Relaxed structures from a DFT study of an adlayer of CH3O on Si-terminated IrSi(011) (axes b < a < c)

They can include metastable forms and reference structures, such as a clean host or a free molecule. Learned potentials proposed many of the starting structures, and made any amorphous part.

A slab (CH3Ir48OSi48), relaxed in rev-vdW-DF2 with the first 48 atoms held:
101
Lattice="13.176 0 0 -5.5698 11.9409 0 0 0 25" pbc="T T F"
Si 6.923 2.416 6
Si -0.296 2.818 6
Si 2.237 5.401 6
Si 8.194 5.803 6
Si -2.449 8.386 6
Si 3.507 8.788 6
Si 6.04 11.371 6
Si -1.179 11.774 6
Ir 0.398 0.6 6.788
Ir 4.62 2.107 6.788
Ir 8.888 3.585 6.788
Ir -0.066 5.092 6.788
Ir 4.201 6.571 6.788
Ir 8.423 8.078 6.788
Ir -0.485 9.556 6.788
Ir 3.737 11.063 6.788
Ir 6.696 0.194 7.05
Ir 10.963 1.672 7.05
Ir 2.009 3.179 7.05
Ir 6.277 4.657 7.05
Ir -2.677 6.164 7.05
Ir 1.59 7.643 7.05
Ir 5.812 9.15 7.05
Ir -3.096 10.628 7.05
Si 2.703 0.961 7.837
Si 8.66 1.364 7.837
Si 11.193 3.947 7.837
Si 3.973 4.349 7.837
Si 6.506 6.932 7.837
Si -0.713 7.334 7.837
Si 1.82 9.917 7.837
Si 7.777 10.319 7.837
Si 12.434 0.724 8.916
Si 5.215 1.126 8.916
Si 7.747 3.709 8.916
Si 0.528 4.111 8.916
Si 3.061 6.694 8.916
Si 9.018 7.096 8.916
Si -1.625 9.68 8.916
Si 4.331 10.082 8.916
Ir 10.131 0.415 9.704
Ir 1.222 1.894 9.704
Ir 5.444 3.401 9.704
Ir 9.712 4.879 9.704
Ir 0.758 6.386 9.704
Ir 5.025 7.864 9.704
Ir -3.929 9.371 9.704
Ir 0.339 10.849 9.704
Ir 7.523 1.504 9.912
Ir -1.374 2.977 9.91
Ir 2.839 4.488 9.914
Ir 7.111 5.956 9.905
Ir -1.851 7.477 9.909
Ir 2.428 8.948 9.911
Ir 6.634 10.457 9.903
Ir -2.256 11.933 9.892
Si 9.505 2.652 10.743
Si -1.172 5.26 10.742
Si 7.32 8.245 10.734
Si 0.131 8.624 10.736
Si 2.625 11.23 10.747
Si -4.554 11.606 10.719
Si 3.511 2.269 10.752
Si 4.817 5.639 10.75
Si 0.121 2.147 11.889
Si 6.145 2.511 11.887
Si 8.601 5.133 11.88
Si 1.467 5.488 11.885
Si 3.921 8.127 11.887
Si -3.265 8.494 11.92
Si -0.761 11.117 11.876
Si 5.255 11.455 11.877
Ir -3.07 10.829 12.517
Ir 6.855 0.3 12.607
Ir 10.989 1.856 12.579
Ir 2.164 3.272 12.606
Ir 6.296 4.85 12.595
Ir -2.52 6.268 12.581
Ir 1.611 7.833 12.582
Ir 5.987 9.243 12.557
Ir 4.207 1.36 12.818
Ir 8.385 2.894 12.809
Ir -0.479 4.342 12.805
Ir 3.696 5.888 12.816
Ir 8.008 7.324 12.768
Ir -1.001 8.865 12.79
Ir 3.321 10.314 12.809
Ir 7.493 11.813 12.763
Si 9.111 0.656 13.415
Si 1.861 1.032 13.415
Si 4.417 3.643 13.413
Si 10.364 4.054 13.409
Si -0.27 6.63 13.402
Si 5.683 7.053 13.424
Si 0.978 10.021 13.414
Si 8.214 9.615 13.624
O 8.438 9.655 15.261
H 8.944 7.722 15.884
H 7.231 8.186 16.14
C 8.271 8.552 16.154
H 8.513 8.906 17.164

A slab (CH3Ir48OSi48), relaxed in rev-vdW-DF2 with the first 48 atoms held:
101
Lattice="13.176 0 0 -5.5698 11.9409 0 0 0 25" pbc="T T F"
Si 6.923 2.416 6
Si -0.296 2.818 6
Si 2.237 5.401 6
Si 8.194 5.803 6
Si -2.449 8.386 6
Si 3.507 8.788 6
Si 6.04 11.371 6
Si -1.179 11.774 6
Ir 0.398 0.6 6.788
Ir 4.62 2.107 6.788
Ir 8.888 3.585 6.788
Ir -0.066 5.092 6.788
Ir 4.201 6.571 6.788
Ir 8.423 8.078 6.788
Ir -0.485 9.556 6.788
Ir 3.737 11.063 6.788
Ir 6.696 0.194 7.05
Ir 10.963 1.672 7.05
Ir 2.009 3.179 7.05
Ir 6.277 4.657 7.05
Ir -2.677 6.164 7.05
Ir 1.59 7.643 7.05
Ir 5.812 9.15 7.05
Ir -3.096 10.628 7.05
Si 2.703 0.961 7.837
Si 8.66 1.364 7.837
Si 11.193 3.947 7.837
Si 3.973 4.349 7.837
Si 6.506 6.932 7.837
Si -0.713 7.334 7.837
Si 1.82 9.917 7.837
Si 7.777 10.319 7.837
Si 12.434 0.724 8.916
Si 5.215 1.126 8.916
Si 7.747 3.709 8.916
Si 0.528 4.111 8.916
Si 3.061 6.694 8.916
Si 9.018 7.096 8.916
Si -1.625 9.68 8.916
Si 4.331 10.082 8.916
Ir 10.131 0.415 9.704
Ir 1.222 1.894 9.704
Ir 5.444 3.401 9.704
Ir 9.712 4.879 9.704
Ir 0.758 6.386 9.704
Ir 5.025 7.864 9.704
Ir -3.929 9.371 9.704
Ir 0.339 10.849 9.704
Ir 7.517 1.501 9.903
Ir -1.373 2.978 9.892
Ir 2.837 4.489 9.912
Ir 7.116 5.962 9.91
Ir -1.848 7.473 9.914
Ir 2.425 8.941 9.905
Ir 6.638 10.462 9.909
Ir -2.259 11.933 9.911
Si 3.509 2.275 10.747
Si 9.505 2.65 10.719
Si 4.819 5.638 10.743
Si 7.317 8.245 10.742
Si 2.634 11.23 10.734
Si -4.555 11.609 10.736
Si -1.176 5.255 10.752
Si 0.13 8.624 10.75
Si 0.123 2.161 11.876
Si 6.139 2.5 11.877
Si 8.61 5.133 11.889
Si 1.459 5.496 11.887
Si 3.915 8.119 11.88
Si -3.22 8.473 11.885
Si -0.766 11.112 11.887
Si 5.224 11.48 11.921
Ir 10.989 1.873 12.517
Ir 6.87 0.288 12.557
Ir 2.168 3.285 12.607
Ir 6.303 4.841 12.579
Ir -2.522 6.258 12.606
Ir 1.609 7.835 12.594
Ir 5.97 9.253 12.581
Ir -3.076 10.818 12.582
Ir 4.204 1.358 12.809
Ir 8.376 2.858 12.763
Ir -0.479 4.345 12.818
Ir 3.699 5.879 12.809
Ir 8.01 7.327 12.805
Ir -0.991 8.874 12.816
Ir 3.321 10.309 12.768
Ir 7.488 11.85 12.79
Si 1.861 1.065 13.414
Si 4.425 3.641 13.415
Si 10.35 4.017 13.415
Si -0.269 6.628 13.413
Si 5.677 7.039 13.409
Si 8.22 9.615 13.402
Si 0.997 10.038 13.423
Si 9.097 0.66 13.624
O 9.318 0.698 15.262
H 4.237 10.702 15.883
H 2.527 11.18 16.136
C 3.57 11.538 16.153
H 3.814 11.888 17.164

A slab (CH3Ir48OSi48), relaxed in rev-vdW-DF2 with the first 48 atoms held:
101
Lattice="13.176 0 0 -5.5698 11.9409 0 0 0 25" pbc="T T F"
Si 6.923 2.416 6
Si -0.296 2.818 6
Si 2.237 5.401 6
Si 8.194 5.803 6
Si -2.449 8.386 6
Si 3.507 8.788 6
Si 6.04 11.371 6
Si -1.179 11.774 6
Ir 0.398 0.6 6.788
Ir 4.62 2.107 6.788
Ir 8.888 3.585 6.788
Ir -0.066 5.092 6.788
Ir 4.201 6.571 6.788
Ir 8.423 8.078 6.788
Ir -0.485 9.556 6.788
Ir 3.737 11.063 6.788
Ir 6.696 0.194 7.05
Ir 10.963 1.672 7.05
Ir 2.009 3.179 7.05
Ir 6.277 4.657 7.05
Ir -2.677 6.164 7.05
Ir 1.59 7.643 7.05
Ir 5.812 9.15 7.05
Ir -3.096 10.628 7.05
Si 2.703 0.961 7.837
Si 8.66 1.364 7.837
Si 11.193 3.947 7.837
Si 3.973 4.349 7.837
Si 6.506 6.932 7.837
Si -0.713 7.334 7.837
Si 1.82 9.917 7.837
Si 7.777 10.319 7.837
Si 12.434 0.724 8.916
Si 5.215 1.126 8.916
Si 7.747 3.709 8.916
Si 0.528 4.111 8.916
Si 3.061 6.694 8.916
Si 9.018 7.096 8.916
Si -1.625 9.68 8.916
Si 4.331 10.082 8.916
Ir 10.131 0.415 9.704
Ir 1.222 1.894 9.704
Ir 5.444 3.401 9.704
Ir 9.712 4.879 9.704
Ir 0.758 6.386 9.704
Ir 5.025 7.864 9.704
Ir -3.929 9.371 9.704
Ir 0.339 10.849 9.704
Ir 7.525 1.503 9.913
Ir -1.38 2.968 9.903
Ir 2.836 4.493 9.908
Ir 7.114 5.963 9.911
Ir -1.855 7.472 9.905
Ir 2.43 8.947 9.891
Ir 6.64 10.46 9.912
Ir -2.258 11.932 9.91
Si 3.516 2.274 10.739
Si -1.168 5.257 10.735
Si 4.817 5.639 10.738
Si 7.312 8.245 10.746
Si 0.134 8.619 10.718
Si 2.629 11.225 10.748
Si -4.555 11.608 10.744
Si 9.502 2.653 10.752
Si 0.108 2.148 11.88
Si 6.154 2.503 11.885
Si 8.609 5.141 11.888
Si 1.418 5.507 11.922
Si 3.922 8.128 11.876
Si -3.236 8.47 11.877
Si -0.766 11.102 11.888
Si 5.261 11.466 11.886
Ir 1.612 7.838 12.52
Ir 6.85 0.287 12.599
Ir 10.98 1.862 12.597
Ir 2.168 3.28 12.571
Ir 6.297 4.848 12.583
Ir -2.499 6.26 12.561
Ir 5.97 9.253 12.603
Ir -3.073 10.813 12.581
Ir 4.207 1.356 12.803
Ir 8.383 2.904 12.819
Ir -0.484 4.335 12.766
Ir 3.682 5.878 12.796
Ir 8.007 7.328 12.806
Ir -1.001 8.83 12.759
Ir 3.322 10.313 12.812
Ir 7.5 11.85 12.809
Si 9.101 0.655 13.412
Si 1.873 1.069 13.407
Si 4.416 3.643 13.402
Si 10.373 4.067 13.427
Si 5.664 7.035 13.414
Si 8.225 9.611 13.414
Si 0.976 9.988 13.407
Si -0.276 6.628 13.628
O -0.151 6.504 15.271
H 1.836 6.694 15.889
H 0.863 8.194 15.982
C 0.835 7.099 16.112
H 0.566 6.866 17.151

A slab (CH3Ir48OSi48), relaxed in rev-vdW-DF2 with the first 48 atoms held:
101
Lattice="13.176 0 0 -5.5698 11.9409 0 0 0 25" pbc="T T F"
Si 6.923 2.416 6
Si -0.296 2.818 6
Si 2.237 5.401 6
Si 8.194 5.803 6
Si -2.449 8.386 6
Si 3.507 8.788 6
Si 6.04 11.371 6
Si -1.179 11.774 6
Ir 0.398 0.6 6.788
Ir 4.62 2.107 6.788
Ir 8.888 3.585 6.788
Ir -0.066 5.092 6.788
Ir 4.201 6.571 6.788
Ir 8.423 8.078 6.788
Ir -0.485 9.556 6.788
Ir 3.737 11.063 6.788
Ir 6.696 0.194 7.05
Ir 10.963 1.672 7.05
Ir 2.009 3.179 7.05
Ir 6.277 4.657 7.05
Ir -2.677 6.164 7.05
Ir 1.59 7.643 7.05
Ir 5.812 9.15 7.05
Ir -3.096 10.628 7.05
Si 2.703 0.961 7.837
Si 8.66 1.364 7.837
Si 11.193 3.947 7.837
Si 3.973 4.349 7.837
Si 6.506 6.932 7.837
Si -0.713 7.334 7.837
Si 1.82 9.917 7.837
Si 7.777 10.319 7.837
Si 12.434 0.724 8.916
Si 5.215 1.126 8.916
Si 7.747 3.709 8.916
Si 0.528 4.111 8.916
Si 3.061 6.694 8.916
Si 9.018 7.096 8.916
Si -1.625 9.68 8.916
Si 4.331 10.082 8.916
Ir 10.131 0.415 9.704
Ir 1.222 1.894 9.704
Ir 5.444 3.401 9.704
Ir 9.712 4.879 9.704
Ir 0.758 6.386 9.704
Ir 5.025 7.864 9.704
Ir -3.929 9.371 9.704
Ir 0.339 10.849 9.704
Ir 7.517 1.501 9.904
Ir -1.373 2.978 9.892
Ir 2.837 4.489 9.912
Ir 7.116 5.962 9.91
Ir -1.848 7.473 9.914
Ir 2.425 8.942 9.905
Ir 6.638 10.462 9.909
Ir -2.258 11.934 9.911
Si 3.509 2.275 10.748
Si 9.505 2.65 10.719
Si 4.819 5.638 10.743
Si 7.317 8.245 10.742
Si 2.633 11.23 10.734
Si -4.555 11.609 10.736
Si -1.176 5.255 10.752
Si 0.13 8.624 10.75
Si 0.123 2.162 11.876
Si 6.139 2.5 11.877
Si 8.611 5.133 11.889
Si 1.459 5.496 11.887
Si 3.915 8.119 11.88
Si -3.22 8.473 11.885
Si -0.765 11.113 11.887
Si 5.225 11.48 11.921
Ir 10.99 1.873 12.516
Ir 6.87 0.288 12.558
Ir 2.169 3.285 12.607
Ir 6.303 4.841 12.579
Ir -2.522 6.258 12.607
Ir 1.61 7.835 12.595
Ir 5.97 9.253 12.581
Ir -3.075 10.819 12.582
Ir 4.205 1.359 12.809
Ir 8.376 2.858 12.763
Ir -0.479 4.345 12.818
Ir 3.699 5.88 12.809
Ir 8.01 7.327 12.805
Ir -0.99 8.874 12.816
Ir 3.322 10.309 12.768
Ir 7.489 11.85 12.79
Si 1.861 1.065 13.414
Si 4.425 3.641 13.415
Si 10.351 4.017 13.415
Si -0.269 6.629 13.413
Si 5.678 7.039 13.409
Si 8.22 9.615 13.402
Si 0.997 10.038 13.424
Si 9.097 0.66 13.624
O 9.325 0.7 15.261
H 4.327 10.729 15.89
H 2.593 11.126 16.123
C 3.618 11.532 16.151
H 3.833 11.894 17.165

A slab (CH3Ir48OSi48), relaxed in rev-vdW-DF2 with the first 48 atoms held:
101
Lattice="13.176 0 0 -5.5698 11.9409 0 0 0 25" pbc="T T F"
Si 6.923 2.416 6
Si -0.296 2.818 6
Si 2.237 5.401 6
Si 8.194 5.803 6
Si -2.449 8.386 6
Si 3.507 8.788 6
Si 6.04 11.371 6
Si -1.179 11.774 6
Ir 0.398 0.6 6.788
Ir 4.62 2.107 6.788
Ir 8.888 3.585 6.788
Ir -0.066 5.092 6.788
Ir 4.201 6.571 6.788
Ir 8.423 8.078 6.788
Ir -0.485 9.556 6.788
Ir 3.737 11.063 6.788
Ir 6.696 0.194 7.05
Ir 10.963 1.672 7.05
Ir 2.009 3.179 7.05
Ir 6.277 4.657 7.05
Ir -2.677 6.164 7.05
Ir 1.59 7.643 7.05
Ir 5.812 9.15 7.05
Ir -3.096 10.628 7.05
Si 2.703 0.961 7.837
Si 8.66 1.364 7.837
Si 11.193 3.947 7.837
Si 3.973 4.349 7.837
Si 6.506 6.932 7.837
Si -0.713 7.334 7.837
Si 1.82 9.917 7.837
Si 7.777 10.319 7.837
Si 12.434 0.724 8.916
Si 5.215 1.126 8.916
Si 7.747 3.709 8.916
Si 0.528 4.111 8.916
Si 3.061 6.694 8.916
Si 9.018 7.096 8.916
Si -1.625 9.68 8.916
Si 4.331 10.082 8.916
Ir 10.131 0.415 9.704
Ir 1.222 1.894 9.704
Ir 5.444 3.401 9.704
Ir 9.712 4.879 9.704
Ir 0.758 6.386 9.704
Ir 5.025 7.864 9.704
Ir -3.929 9.371 9.704
Ir 0.339 10.849 9.704
Ir 7.518 1.496 9.903
Ir -1.375 2.97 9.905
Ir 2.836 4.49 9.91
Ir 7.118 5.962 9.908
Ir -1.85 7.477 9.891
Ir 2.426 8.948 9.913
Ir 6.641 10.46 9.911
Ir -2.258 11.932 9.912
Si 3.514 2.272 10.744
Si 9.503 2.656 10.734
Si -1.177 5.258 10.719
Si 4.819 5.64 10.739
Si 7.319 8.242 10.738
Si 0.13 8.62 10.747
Si -4.55 11.604 10.745
Si 2.632 11.226 10.752
Si 0.112 2.141 11.877
Si 6.146 2.499 11.88
Si 8.636 5.105 11.922
Si 1.454 5.491 11.888
Si 3.912 8.128 11.885
Si -3.223 8.483 11.877
Si -0.764 11.107 11.886
Si 5.265 11.467 11.888
Ir -2.51 6.267 12.521
Ir 6.86 0.289 12.597
Ir 10.974 1.874 12.56
Ir 2.167 3.278 12.581
Ir 6.301 4.844 12.571
Ir 1.609 7.822 12.598
Ir 5.976 9.248 12.583
Ir -3.07 10.814 12.603
Ir 4.207 1.357 12.809
Ir 8.377 2.886 12.764
Ir -0.506 4.319 12.761
Ir 3.695 5.878 12.803
Ir 8.015 7.314 12.796
Ir -0.99 8.863 12.812
Ir 3.333 10.318 12.819
Ir 7.501 11.847 12.806
Si 9.115 0.671 13.427
Si 1.871 1.068 13.414
Si 4.422 3.642 13.408
Si -0.292 6.599 13.407
Si 5.679 7.035 13.402
Si 8.226 9.599 13.414
Si 0.991 10.017 13.412
Si 10.367 4.044 13.627
O 10.203 4.102 15.27
H -2.012 5.846 15.926
H 9.376 5.906 15.917
C 10.248 5.258 16.104
H 10.234 4.914 17.146

A slab (C4H12Ir48O4Si48), relaxed in rev-vdW-DF2 with the first 48 atoms held:
116
Lattice="13.176 0 0 -5.5698 11.9409 0 0 0 25" pbc="T T F"
Si 6.923 2.416 6
Si -0.296 2.818 6
Si 2.237 5.401 6
Si 8.194 5.803 6
Si -2.449 8.386 6
Si 3.507 8.788 6
Si 6.04 11.371 6
Si -1.179 11.774 6
Ir 0.398 0.6 6.788
Ir 4.62 2.107 6.788
Ir 8.888 3.585 6.788
Ir -0.066 5.092 6.788
Ir 4.201 6.571 6.788
Ir 8.423 8.078 6.788
Ir -0.485 9.556 6.788
Ir 3.737 11.063 6.788
Ir 6.696 0.194 7.05
Ir 10.963 1.672 7.05
Ir 2.009 3.179 7.05
Ir 6.277 4.657 7.05
Ir -2.677 6.164 7.05
Ir 1.59 7.643 7.05
Ir 5.812 9.15 7.05
Ir -3.096 10.628 7.05
Si 2.703 0.961 7.837
Si 8.66 1.364 7.837
Si 11.193 3.947 7.837
Si 3.973 4.349 7.837
Si 6.506 6.932 7.837
Si -0.713 7.334 7.837
Si 1.82 9.917 7.837
Si 7.777 10.319 7.837
Si 12.434 0.724 8.916
Si 5.215 1.126 8.916
Si 7.747 3.709 8.916
Si 0.528 4.111 8.916
Si 3.061 6.694 8.916
Si 9.018 7.096 8.916
Si -1.625 9.68 8.916
Si 4.331 10.082 8.916
Ir 10.131 0.415 9.704
Ir 1.222 1.894 9.704
Ir 5.444 3.401 9.704
Ir 9.712 4.879 9.704
Ir 0.758 6.386 9.704
Ir 5.025 7.864 9.704
Ir -3.929 9.371 9.704
Ir 0.339 10.849 9.704
Ir 7.522 1.502 9.911
Ir -1.375 2.966 9.9
Ir 2.826 4.484 9.878
Ir 7.108 5.944 9.897
Ir -1.86 7.475 9.902
Ir 2.434 8.944 9.887
Ir 6.624 10.448 9.88
Ir -2.259 11.921 9.886
Si 3.512 2.263 10.714
Si 9.504 2.648 10.735
Si -1.172 5.257 10.716
Si 4.809 5.636 10.724
Si 7.308 8.237 10.715
Si 0.134 8.617 10.701
Si 2.625 11.22 10.733
Si -4.561 11.599 10.71
Si 0.129 2.084 11.929
Si 6.131 2.48 11.897
Si 8.578 5.106 11.88
Si 1.405 5.478 11.916
Si 3.947 8.071 11.924
Si -3.294 8.468 11.929
Si -0.791 11.075 11.878
Si 5.241 11.422 11.873
Ir 2.159 3.248 12.496
Ir -2.52 6.236 12.528
Ir 1.599 7.814 12.494
Ir 5.987 9.215 12.521
Ir -3.106 10.808 12.499
Ir 6.834 0.257 12.577
Ir 10.969 1.823 12.562
Ir 6.256 4.828 12.551
Ir -0.5 4.295 12.734
Ir 3.661 5.849 12.743
Ir 7.969 7.28 12.727
Ir -1.026 8.803 12.732
Ir 7.475 11.786 12.729
Ir 4.17 1.315 12.762
Ir 8.372 2.872 12.798
Ir 3.308 10.273 12.788
Si 9.09 0.618 13.395
Si 4.375 3.61 13.396
Si 10.361 4.04 13.397
Si 0.954 9.958 13.387
Si 1.855 1.004 13.603
Si -0.293 6.596 13.6
Si 5.667 7.002 13.627
Si 8.184 9.584 13.616
O 1.712 1.094 15.25
O -0.164 6.485 15.247
O 5.471 7.031 15.266
O 8.323 9.46 15.257
H 4.314 8.708 15.743
H 0.646 2.814 15.778
H 1.864 6.595 15.759
H -2.925 8.823 15.752
H 2.427 2.967 15.863
H -3.198 10.598 15.85
C 1.579 2.281 16.03
H 0.94 8.113 15.969
H 6.079 8.885 16.024
C -3.65 9.61 16.02
C 0.887 7.014 16.054
C 5.23 8.188 16.074
H 1.555 1.981 17.086
H 0.669 6.744 17.096
H 5.097 7.841 17.107
H -3.921 9.507 17.079

A slab (C4H12Ir48O4Si48), relaxed in rev-vdW-DF2 with the first 48 atoms held:
116
Lattice="13.176 0 0 -5.5698 11.9409 0 0 0 25" pbc="T T F"
Si 6.923 2.416 6
Si -0.296 2.818 6
Si 2.237 5.401 6
Si 8.194 5.803 6
Si -2.449 8.386 6
Si 3.507 8.788 6
Si 6.04 11.371 6
Si -1.179 11.774 6
Ir 0.398 0.6 6.788
Ir 4.62 2.107 6.788
Ir 8.888 3.585 6.788
Ir -0.066 5.092 6.788
Ir 4.201 6.571 6.788
Ir 8.423 8.078 6.788
Ir -0.485 9.556 6.788
Ir 3.737 11.063 6.788
Ir 6.696 0.194 7.05
Ir 10.963 1.672 7.05
Ir 2.009 3.179 7.05
Ir 6.277 4.657 7.05
Ir -2.677 6.164 7.05
Ir 1.59 7.643 7.05
Ir 5.812 9.15 7.05
Ir -3.096 10.628 7.05
Si 2.703 0.961 7.837
Si 8.66 1.364 7.837
Si 11.193 3.947 7.837
Si 3.973 4.349 7.837
Si 6.506 6.932 7.837
Si -0.713 7.334 7.837
Si 1.82 9.917 7.837
Si 7.777 10.319 7.837
Si 12.434 0.724 8.916
Si 5.215 1.126 8.916
Si 7.747 3.709 8.916
Si 0.528 4.111 8.916
Si 3.061 6.694 8.916
Si 9.018 7.096 8.916
Si -1.625 9.68 8.916
Si 4.331 10.082 8.916
Ir 10.131 0.415 9.704
Ir 1.222 1.894 9.704
Ir 5.444 3.401 9.704
Ir 9.712 4.879 9.704
Ir 0.758 6.386 9.704
Ir 5.025 7.864 9.704
Ir -3.929 9.371 9.704
Ir 0.339 10.849 9.704
Ir 7.519 1.499 9.907
Ir -1.374 2.96 9.893
Ir 2.833 4.494 9.888
Ir 7.112 5.951 9.902
Ir -1.861 7.474 9.883
Ir 2.429 8.946 9.893
Ir 6.627 10.45 9.899
Ir -2.256 11.921 9.882
Si 3.511 2.264 10.71
Si 9.505 2.654 10.724
Si -1.18 5.256 10.698
Si 4.814 5.632 10.737
Si 7.317 8.24 10.726
Si 0.127 8.615 10.713
Si 2.623 11.222 10.746
Si -4.55 11.598 10.704
Si 0.125 2.085 11.922
Si 6.121 2.474 11.892
Si 8.62 5.089 11.924
Si 1.408 5.498 11.926
Si 3.918 8.113 11.885
Si -3.28 8.471 11.919
Si -0.781 11.07 11.884
Si 5.241 11.429 11.882
Ir 10.963 1.838 12.528
Ir 2.148 3.269 12.479
Ir -2.506 6.242 12.488
Ir 1.607 7.823 12.508
Ir -3.096 10.802 12.495
Ir 6.829 0.261 12.589
Ir 6.276 4.811 12.575
Ir 5.986 9.22 12.565
Ir -0.519 4.293 12.708
Ir 8.001 7.285 12.742
Ir 7.485 11.787 12.72
Ir 4.15 1.312 12.761
Ir 8.367 2.866 12.756
Ir 3.676 5.864 12.793
Ir -1.017 8.797 12.755
Ir 3.311 10.297 12.81
Si 9.099 0.646 13.405
Si 4.366 3.597 13.384
Si 5.672 7.017 13.407
Si 0.954 9.962 13.407
Si 1.852 1.005 13.604
Si 10.37 4.026 13.599
Si -0.321 6.576 13.61
Si 8.211 9.591 13.62
O 1.746 1.277 15.233
O 10.326 4.207 15.247
O -0.039 6.625 15.235
O 8.349 9.488 15.265
H -0.188 1.882 15.744
H 1.076 4.912 15.697
H -3.045 10.49 15.742
H 8.338 3.933 15.844
H -2.962 8.699 15.789
H 0.12 0.12 15.89
C 0.561 1.121 16.022
C -3.6 9.574 16
H 9.416 2.521 16.095
C 9.359 3.623 16.121
H -0.664 4.85 16.145
C 0.223 5.498 16.081
H 0.847 1.259 17.074
H 9.582 3.97 17.139
H 0.472 5.889 17.076
H -3.858 9.586 17.067

A slab (C4H12Ir48O4Si48), relaxed in rev-vdW-DF2 with the first 48 atoms held:
116
Lattice="13.176 0 0 -5.5698 11.9409 0 0 0 25" pbc="T T F"
Si 6.923 2.416 6
Si -0.296 2.818 6
Si 2.237 5.401 6
Si 8.194 5.803 6
Si -2.449 8.386 6
Si 3.507 8.788 6
Si 6.04 11.371 6
Si -1.179 11.774 6
Ir 0.398 0.6 6.788
Ir 4.62 2.107 6.788
Ir 8.888 3.585 6.788
Ir -0.066 5.092 6.788
Ir 4.201 6.571 6.788
Ir 8.423 8.078 6.788
Ir -0.485 9.556 6.788
Ir 3.737 11.063 6.788
Ir 6.696 0.194 7.05
Ir 10.963 1.672 7.05
Ir 2.009 3.179 7.05
Ir 6.277 4.657 7.05
Ir -2.677 6.164 7.05
Ir 1.59 7.643 7.05
Ir 5.812 9.15 7.05
Ir -3.096 10.628 7.05
Si 2.703 0.961 7.837
Si 8.66 1.364 7.837
Si 11.193 3.947 7.837
Si 3.973 4.349 7.837
Si 6.506 6.932 7.837
Si -0.713 7.334 7.837
Si 1.82 9.917 7.837
Si 7.777 10.319 7.837
Si 12.434 0.724 8.916
Si 5.215 1.126 8.916
Si 7.747 3.709 8.916
Si 0.528 4.111 8.916
Si 3.061 6.694 8.916
Si 9.018 7.096 8.916
Si -1.625 9.68 8.916
Si 4.331 10.082 8.916
Ir 10.131 0.415 9.704
Ir 1.222 1.894 9.704
Ir 5.444 3.401 9.704
Ir 9.712 4.879 9.704
Ir 0.758 6.386 9.704
Ir 5.025 7.864 9.704
Ir -3.929 9.371 9.704
Ir 0.339 10.849 9.704
Ir 7.516 1.496 9.902
Ir -1.376 2.957 9.892
Ir 2.833 4.493 9.887
Ir 7.112 5.952 9.901
Ir -1.861 7.474 9.883
Ir 2.429 8.945 9.893
Ir 6.627 10.45 9.898
Ir -2.256 11.92 9.882
Si 3.512 2.263 10.708
Si 9.501 2.654 10.726
Si -1.18 5.255 10.697
Si 4.812 5.633 10.738
Si 7.317 8.239 10.725
Si 0.128 8.613 10.711
Si 2.624 11.221 10.742
Si -4.551 11.598 10.704
Si 0.123 2.081 11.922
Si 6.122 2.471 11.891
Si 8.622 5.08 11.929
Si 1.406 5.491 11.925
Si 3.911 8.107 11.885
Si -3.283 8.466 11.918
Si -0.787 11.067 11.881
Si 5.237 11.427 11.881
Ir 10.958 1.84 12.531
Ir 2.151 3.263 12.476
Ir -2.504 6.236 12.493
Ir 1.596 7.815 12.516
Ir -3.103 10.801 12.495
Ir 6.827 0.255 12.581
Ir 6.272 4.811 12.569
Ir 5.983 9.215 12.56
Ir -0.517 4.283 12.697
Ir 8 7.278 12.74
Ir -1.024 8.801 12.748
Ir 7.479 11.785 12.718
Ir 4.149 1.307 12.758
Ir 8.36 2.861 12.752
Ir 3.672 5.861 12.798
Ir 3.309 10.295 12.806
Si 9.094 0.645 13.407
Si 4.367 3.593 13.385
Si 5.67 7.015 13.406
Si 0.951 9.96 13.399
Si 1.851 1.002 13.603
Si 10.377 4.024 13.61
Si -0.321 6.574 13.596
Si 8.207 9.586 13.617
O 1.747 1.265 15.231
O -0.202 6.493 15.247
O 10.216 4.051 15.252
O 8.343 9.474 15.263
H 8.977 5.68 15.701
H 0.064 0.167 15.849
H -0.155 1.947 15.77
H 1.7 5.848 15.821
H 1.481 7.624 15.778
H -2.932 8.764 15.773
H -3.101 10.549 15.769
C 0.555 1.14 16.018
H -2.448 5.922 16.032
C 0.988 6.667 16.017
C -3.613 9.601 16.003
C 9.903 5.195 16.056
H 0.848 1.224 17.073
H 9.752 4.838 17.084
H 0.701 6.655 17.077
H -3.873 9.576 17.07
